Relaxed structures from a DFT study of the gas-phase reaction HfI4 + Si(OOH)(OSiH3)3 → Hf(OOSi(OSiH3)3)I3 + HI; second reactant: a molecular model of a hydroperoxide, surface modeled: silica

They can include metastable forms and fragments. Learned potentials proposed many of the starting structures.

A free molecule (9 H, 1 Hf, 3 I, 5 O and 4 Si atoms, singlet), relaxed in ωB97X-D3(BJ):
22
pbc="F F F"
Hf -1.968 0.302 -1.575
I -1.375 -1.614 -3.36
I -3.907 1.646 -2.81
I -3.359 -0.75 0.503
O -0.507 1.712 -1.637
O -0.93 1.72 -0.225
Si 0.267 0.735 0.454
O 1.738 1.254 0.132
Si 2.577 1.619 -1.26
H 4.013 1.514 -0.91
H 2.237 0.626 -2.307
H 2.254 2.994 -1.696
O -0.101 -0.642 -0.373
Si 0.478 -2.219 -0.292
H -0.673 -3.138 -0.246
H 1.262 -2.274 0.968
H 1.362 -2.464 -1.448
O -0.002 0.62 2.013
Si -0.707 -0.231 3.249
H -2.006 0.385 3.589
H -0.874 -1.643 2.831
H 0.223 -0.151 4.399

The reactants' complex (10 H, 1 Hf, 4 I, 5 O and 4 Si atoms, singlet), relaxed in ωB97X-D3(BJ):
24
pbc="F F F"
Hf -2.017 -0.155 -1.582
I -3.346 -0.703 0.738
I -2.212 -2.586 -2.678
I 0.027 0.695 -3.276
I -3.89 1.36 -2.699
O -0.618 2.743 -0.684
H -0.355 2.551 -1.616
O -1.008 1.445 -0.245
Si 0.235 0.538 0.468
O 0.068 0.437 2.042
Si -0.595 -0.383 3.321
H -0.838 -1.787 2.915
H -1.842 0.282 3.748
H 0.413 -0.342 4.406
O -0.197 -0.866 -0.294
Si 0.361 -2.447 -0.066
H 1.398 -2.313 0.989
H -0.76 -3.284 0.392
H 0.96 -2.904 -1.332
O 1.674 1.056 0.073
Si 2.871 1.558 -0.953
H 4.021 1.929 -0.096
H 2.407 2.735 -1.72
H 3.241 0.442 -1.85
